Relaxed structures from a DFT study of perovskite BaTiO3; (001) film clamped to the lattice of SrVO3

They can include metastable forms, forms that only their symmetry keeps from distorting, and reference structures, such as a clean host or a free molecule. Many lattices were held, and may come from another functional. Learned potentials proposed many of the starting structures, and made any amorphous part.

A crystal, started in the perovskite structure (BaTiO3), relaxed in PBEsol while clamped as a (001) film:
{"group": "P4mm", "cell": {"a": 3.811, "c": 4.365}, "sites": [["Ba", "1b", 0.5, 0.5, 0.9703], ["O", "1a", 0, 0, 0.0438], ["O", "2c", 0, 0.5, 0.5215], ["Ti", "1a", 0, 0, 0.4556]]}

A crystal, started in the perovskite structure (BaTiO3), relaxed in r2SCAN+rVV10 while clamped as a (001) film:
{"group": "P4mm", "cell": {"a": 3.818, "c": 4.382}, "sites": [["Ba", "1b", 0.5, 0.5, 0.973], ["O", "1a", 0, 0, 0.045], ["O", "2c", 0, 0.5, 0.5196], ["Ti", "1a", 0, 0, 0.4555]]}

A crystal, started in the perovskite structure (BaTiO3), relaxed in LDA while clamped as a (001) film:
{"group": "P4mm", "cell": {"a": 3.776, "c": 4.264}, "sites": [["Ba", "1b", 0.5, 0.5, 0.9764], ["O", "1a", 0, 0, 0.0369], ["O", "2c", 0, 0.5, 0.52], ["Ti", "1a", 0, 0, 0.4593]]}
